Relaxed structures: Hf2RuAl3

A uniaxial stress strained Hf2RuAl3 along [11-20]. Positive strain is tensile. Indices refer to the conventional cell of the ordered crystal (P63/mmc). The atoms and the rest of the lattice relaxed, so that the only stress is the imposed one.

Hf2RuAl3 (P63/mmc), relaxed in PBEsol:
{"group": "P6_3/mmc", "cell": {"a": 5.214, "c": 8.394}, "sites": [["Al", "6h", 0.1669, 0.3338, 0.75], ["Hf", "4f", "1/3", "2/3", 0.0555], ["Ru", "2a", 0, 0, 0]]}

Hf2RuAl3 (P63/mmc), relaxed in r2SCAN+SOC:
{"group": "P6_3/mmc", "cell": {"a": 5.229, "c": 8.442}, "sites": [["Al", "6h", 0.1668, 0.3337, 0.75], ["Hf", "4f", "1/3", "2/3", 0.0564], ["Ru", "2a", 0, 0, 0]]}

Hf2RuAl3 (P63/mmc), relaxed in HSEsol:
{"group": "P6_3/mmc", "cell": {"a": 5.205, "c": 8.384}, "sites": [["Al", "6h", 0.1665, 0.333, 0.75], ["Hf", "4f", "1/3", "2/3", 0.0554], ["Ru", "2a", 0, 0, 0]]}

Hf2RuAl3 (P63/mmc), relaxed in HSE06:
{"group": "P6_3/mmc", "cell": {"a": 5.238, "c": 8.434}, "sites": [["Al", "6h", 0.1666, 0.3331, 0.75], ["Hf", "4f", "1/3", "2/3", 0.0559], ["Ru", "2a", 0, 0, 0]]}

Hf2RuAl3 (P63/mmc), +1.2% uniaxial strain along [11-20], relaxed in r2SCAN:
{"group": "Cmcm", "cell": {"a": 5.295, "b": 9.031, "c": 8.423}, "sites": [["Al", "4c", 0, 0.1671, 0.25], ["Al", "8g", 0.2495, 0.4172, 0.25], ["Hf", "8f", 0, 0.332, 0.556], ["Ru", "4a", 0, 0, 0]]}

Hf2RuAl3 (P63/mmc), +1.2% uniaxial strain along [11-20], relaxed in PBEsol:
{"group": "Cmcm", "cell": {"a": 5.277, "b": 8.999, "c": 8.371}, "sites": [["Al", "4c", 0, 0.1672, 0.25], ["Al", "8g", 0.2493, 0.4172, 0.25], ["Hf", "8f", 0, 0.3321, 0.5554], ["Ru", "4a", 0, 0, 0]]}

Hf2RuAl3 (P63/mmc), +1.2% uniaxial strain along [11-20], relaxed in HSEsol:
{"group": "Cmcm", "cell": {"a": 5.267, "b": 8.977, "c": 8.366}, "sites": [["Al", "4c", 0, 0.1668, 0.25], ["Al", "8g", 0.2498, 0.4175, 0.25], ["Hf", "8f", 0, 0.3315, 0.5553], ["Ru", "4a", 0, 0, 0]]}

Hf2RuAl3 (P63/mmc), +1.2% uniaxial strain along [11-20], relaxed in HSE06:
{"group": "Cmcm", "cell": {"a": 5.301, "b": 9.034, "c": 8.415}, "sites": [["Al", "4c", 0, 0.1668, 0.25], ["Al", "8g", 0.2498, 0.4174, 0.25], ["Hf", "8f", 0, 0.3314, 0.5557], ["Ru", "4a", 0, 0, 0]]}

Hf2RuAl3 (P63/mmc), +2.4% uniaxial strain along [11-20], relaxed in r2SCAN:
{"group": "Cmcm", "cell": {"a": 5.358, "b": 9.002, "c": 8.402}, "sites": [["Al", "4c", 0, 0.1674, 0.25], ["Al", "8g", 0.2492, 0.4178, 0.25], ["Hf", "8f", 0, 0.3308, 0.5559], ["Ru", "4a", 0, 0, 0]]}

Hf2RuAl3 (P63/mmc), +2.4% uniaxial strain along [11-20], relaxed in PBEsol:
{"group": "Cmcm", "cell": {"a": 5.339, "b": 8.969, "c": 8.348}, "sites": [["Al", "4c", 0, 0.1675, 0.25], ["Al", "8g", 0.249, 0.4178, 0.25], ["Hf", "8f", 0, 0.331, 0.5553], ["Ru", "4a", 0, 0, 0]]}

Hf2RuAl3 (P63/mmc), +2.4% uniaxial strain along [11-20], relaxed in HSEsol:
{"group": "Cmcm", "cell": {"a": 5.33, "b": 8.946, "c": 8.347}, "sites": [["Al", "4c", 0, 0.1671, 0.25], ["Al", "8g", 0.2495, 0.418, 0.25], ["Hf", "8f", 0, 0.33, 0.5551], ["Ru", "4a", 0, 0, 0]]}

Hf2RuAl3 (P63/mmc), +2.4% uniaxial strain along [11-20], relaxed in HSE06:
{"group": "Cmcm", "cell": {"a": 5.364, "b": 9.003, "c": 8.397}, "sites": [["Al", "4c", 0, 0.167, 0.25], ["Al", "8g", 0.2495, 0.4179, 0.25], ["Hf", "8f", 0, 0.3299, 0.5555], ["Ru", "4a", 0, 0, 0]]}

Hf2RuAl3 (P63/mmc), +3.6% uniaxial strain along [11-20], relaxed in r2SCAN:
{"group": "Cmcm", "cell": {"a": 5.421, "b": 8.975, "c": 8.381}, "sites": [["Al", "4c", 0, 0.1676, 0.25], ["Al", "8g", 0.2489, 0.4183, 0.25], ["Hf", "8f", 0, 0.3298, 0.5558], ["Ru", "4a", 0, 0, 0]]}

Hf2RuAl3 (P63/mmc), +3.6% uniaxial strain along [11-20], relaxed in PBEsol:
{"group": "Cmcm", "cell": {"a": 5.402, "b": 8.941, "c": 8.327}, "sites": [["Al", "4c", 0, 0.1678, 0.25], ["Al", "8g", 0.2487, 0.4183, 0.25], ["Hf", "8f", 0, 0.33, 0.5552], ["Ru", "4a", 0, 0, 0]]}

Hf2RuAl3 (P63/mmc), +3.6% uniaxial strain along [11-20], relaxed in r2SCAN+SOC:
{"group": "Cmcm", "cell": {"a": 5.417, "b": 8.972, "c": 8.378}, "sites": [["Al", "4c", 0, 0.1676, 0.25], ["Al", "8g", 0.249, 0.4182, 0.25], ["Hf", "8f", 0, 0.33, 0.5559], ["Ru", "4a", 0, 0, 0]]}

Hf2RuAl3 (P63/mmc), +3.6% uniaxial strain along [11-20], relaxed in HSEsol:
{"group": "Cmcm", "cell": {"a": 5.392, "b": 8.919, "c": 8.328}, "sites": [["Al", "4c", 0, 0.1672, 0.25], ["Al", "8g", 0.2493, 0.4185, 0.25], ["Hf", "8f", 0, 0.3287, 0.555], ["Ru", "4a", 0, 0, 0]]}

Hf2RuAl3 (P63/mmc), +3.6% uniaxial strain along [11-20], relaxed in HSE06:
{"group": "Cmcm", "cell": {"a": 5.427, "b": 8.976, "c": 8.378}, "sites": [["Al", "4c", 0, 0.1672, 0.25], ["Al", "8g", 0.2492, 0.4184, 0.25], ["Hf", "8f", 0, 0.3287, 0.5553], ["Ru", "4a", 0, 0, 0]]}

Hf2RuAl3 (P63/mmc), +3.6% uniaxial strain along [11-20], other dimensions held, relaxed in r2SCAN:
{"group": "Cmcm", "cell": {"a": 5.421, "b": 9.063, "c": 8.444}, "sites": [["Al", "4c", 0, 0.1672, 0.25], ["Al", "8g", 0.2494, 0.418, 0.25], ["Hf", "8f", 0, 0.3303, 0.5556], ["Ru", "4a", 0, 0, 0]]}

Hf2RuAl3 (P63/mmc), +3.6% uniaxial strain along [11-20], other dimensions held, relaxed in PBEsol:
{"group": "Cmcm", "cell": {"a": 5.402, "b": 9.031, "c": 8.394}, "sites": [["Al", "4c", 0, 0.1674, 0.25], ["Al", "8g", 0.2493, 0.418, 0.25], ["Hf", "8f", 0, 0.3305, 0.555], ["Ru", "4a", 0, 0, 0]]}

Hf2RuAl3 (P63/mmc), +3.6% uniaxial strain along [11-20], other dimensions held, relaxed in HSEsol:
{"group": "Cmcm", "cell": {"a": 5.392, "b": 9.015, "c": 8.385}, "sites": [["Al", "4c", 0, 0.1668, 0.25], ["Al", "8g", 0.2498, 0.4181, 0.25], ["Hf", "8f", 0, 0.3294, 0.5549], ["Ru", "4a", 0, 0, 0]]}

Hf2RuAl3 (P63/mmc), +3.6% uniaxial strain along [11-20], other dimensions held, relaxed in HSE06:
{"group": "Cmcm", "cell": {"a": 5.427, "b": 9.073, "c": 8.434}, "sites": [["Al", "4c", 0, 0.1668, 0.25], ["Al", "8g", 0.2498, 0.418, 0.25], ["Hf", "8f", 0, 0.3293, 0.5552], ["Ru", "4a", 0, 0, 0]]}
